Relaxed crystal structures

BaAl4Sb2O12 (I4/m), relaxed in HSE06:
{"group": "I4/m", "cell": {"a": 9.872, "c": 8.764}, "sites": [["Ba", "4e", 0, 0, 0.2175], ["Al", "16i", 0.1499, 0.3342, 0.1653], ["Sb", "8h", 0.163, 0.6496, 0], ["O", "8h", 0.1503, 0.2001, 0], ["O", "8h", 0.1588, 0.453, 0], ["O", "16i", 0.0385, 0.6686, 0.1736], ["O", "16i", 0.1562, 0.2026, 0.3316]]}

Ba3Bi2(PO4)4 (C2/c), relaxed in HSE06:
{"group": "C2/c", "cell": {"a": 20.68, "b": 8.77, "c": 8.775, "beta": 109.41}, "sites": [["Ba", "4e", 0, 0.0523, 0.25], ["Ba", "8f", 0.2166, 0.0626, 0.7734], ["Bi", "8f", 0.0833, 0.4435, 0.6845], ["P", "8f", 0.1117, 0.2132, 0.9885], ["P", "8f", 0.1453, 0.3051, 0.45], ["O", "8f", 0.0671, 0.3142, 0.4028], ["O", "8f", 0.0734, 0.0899, 0.0451], ["O", "8f", 0.0808, 0.3746, -0.0017], ["O", "8f", 0.0973, 0.1948, 0.802], ["O", "8f", 0.1689, 0.426, 0.3494], ["O", "8f", 0.1728, 0.3599, 0.6314], ["O", "8f", 0.1734, 0.1489, 0.4411], ["O", "8f", 0.1887, 0.2073, 0.0752]]}
